Relaxed surfaces of TeCuLi (F-43m)

Miller indices refer to the conventional cell with roughly a = 6.2 Å. A slab's termination, or an adsorbate's site, needn't be the most stable one. Unless it was free, the lattice is the bulk crystal's, which may come from another functional.

A (111) slab (4 Cu, 4 Li and 4 Te atoms), relaxed in r2SCAN with the first 6 atoms held:
12
Lattice="4.3944 0 0 -2.1972 3.8057 0 0 0 26.818" pbc="T T F"
Cu 0 0 10.718
Te 0 2.537 11.615
Li 2.197 1.269 12.512
Cu 0 2.537 14.306
Te 2.197 1.269 15.203
Li 0 0 16.1
Te 0 0 7.94
Cu 2.197 1.269 7.939
Li 0 2.537 8.979
Cu 2.197 1.269 17.852
Te 0 0 18.809
Li 0 2.537 19.468

A (110) slab (7 Cu, 7 Li and 7 Te atoms), relaxed in r2SCAN:
21
Lattice="4.3944 0 0 0 6.2146 0 0 0 27.4432" pbc="T T F"
Te 0 0.062 7.012
Li 2.197 4.679 7.11
Cu 2.197 1.14 7.769
Cu 0 4.781 9.211
Li 0 1.577 9.307
Te 2.197 3.169 9.341
Te 0 0.024 11.515
Cu 2.197 1.577 11.533
Li 2.197 4.702 11.552
Li 0 1.572 13.722
Te 2.197 3.127 13.722
Cu 0 4.697 13.722
Te 0 0.024 15.928
Cu 2.197 1.577 15.91
Li 2.197 4.702 15.891
Li 0 1.577 18.136
Te 2.197 3.169 18.103
Cu 0 4.781 18.233
Cu 2.197 1.14 19.675
Li 2.197 4.679 20.333
Te 0 0.062 20.431

A (331) slab (10 Cu, 10 Li and 10 Te atoms), relaxed in r2SCAN with the first 12 atoms held:
30
Lattice="4.3944 0 0 2.1972 9.5774 0 0 0 27.8044" pbc="T T F"
Cu 2.197 2.52 11.407
Te 4.394 1.008 11.764
Li 4.394 9.073 12.12
Cu 4.394 6.049 12.833
Te 2.197 4.537 13.189
Li 4.394 3.024 13.546
Cu 0 0 14.259
Te 4.394 8.065 14.615
Li 2.197 6.553 14.972
Cu 2.197 3.529 15.684
Te 4.394 2.016 16.041
Li 2.197 0.504 16.397
Te 2.197 9.558 7.365
Li 4.394 8.027 7.797
Cu 2.197 1.196 7.857
Te 2.197 3.557 8.839
Li 4.394 1.951 9.262
Cu 4.394 4.738 9.309
Cu 2.197 8.644 9.846
Te 4.394 7.081 10.329
Li 2.197 5.57 10.733
Cu 4.394 7.094 17.113
Te 2.197 5.57 17.459
Li 4.394 4.01 17.841
Cu 4.394 1.129 18.612
Te 4.394 9.083 18.908
Li 2.197 7.627 19.2
Cu 2.197 3.985 19.463
Te 4.394 3.095 20.43
Li 2.197 1.533 20.604

A (210) slab (20 Cu, 20 Li and 20 Te atoms), relaxed in r2SCAN:
60
Lattice="6.2146 0 0 0 13.8963 0 0 0 28.1563" pbc="T T F"
Te 6.184 0.021 6.982
Li 1.453 11.77 7.724
Li 3.552 0.516 7.76
Li 0.073 2.623 8.398
Te 3.088 3.08 8.362
Te 6.034 9.761 8.444
Cu 5.119 12.192 8.508
Li 1.493 7.695 9.097
Cu 0.827 0.063 9.351
Te 6.108 5.572 9.767
Cu 5.049 7.895 9.861
Te 2.981 12.584 9.953
Cu 2.201 4.506 10.251
Cu 4.542 3.607 10.499
Cu 1.353 10.457 10.485
Li 4.523 10.453 10.593
Li 2.786 1.613 10.702
Te 6.066 1.482 11.259
Te 2.971 8.347 11.299
Cu 1.382 6.217 11.868
Li 4.572 6.159 11.926
Cu 4.582 13.305 12.019
Li 1.346 13.224 12.092
Te 2.984 4.105 12.717
Te 6.079 11.125 12.686
Cu 1.413 2.017 13.337
Li 4.579 2.042 13.424
Li 1.438 9.063 13.383
Cu 4.526 9.054 13.383
Te 6.102 6.954 14.034
Te 2.994 13.89 14.122
Li 1.472 4.906 14.732
Cu 4.521 4.931 14.819
Cu 1.418 11.791 14.774
Li 4.545 11.781 14.774
Te 6.092 2.843 15.439
Te 2.972 9.719 15.47
Cu 1.475 7.539 16.137
Li 4.453 7.62 16.065
Li 1.464 0.789 16.23
Cu 4.49 0.732 16.288
Te 2.959 5.467 16.897
Te 6.078 12.498 16.857
Li 5.893 5.335 17.455
Li 1.416 10.392 17.563
Cu 1.435 3.341 17.657
Cu 4.461 10.387 17.671
Cu 5.308 2.442 17.905
Te 6.088 8.261 18.203
Cu 1.942 12.949 18.295
Te 3.001 1.376 18.389
Cu 3.934 6.885 18.805
Li 4.6 13.149 19.06
Cu 2.012 8.652 19.648
Te 2.926 11.083 19.712
Te 6.196 3.868 19.794
Li 3.18 4.325 19.758
Li 0.445 6.433 20.396
Li 4.561 9.075 20.432
Te 3.077 6.927 21.174
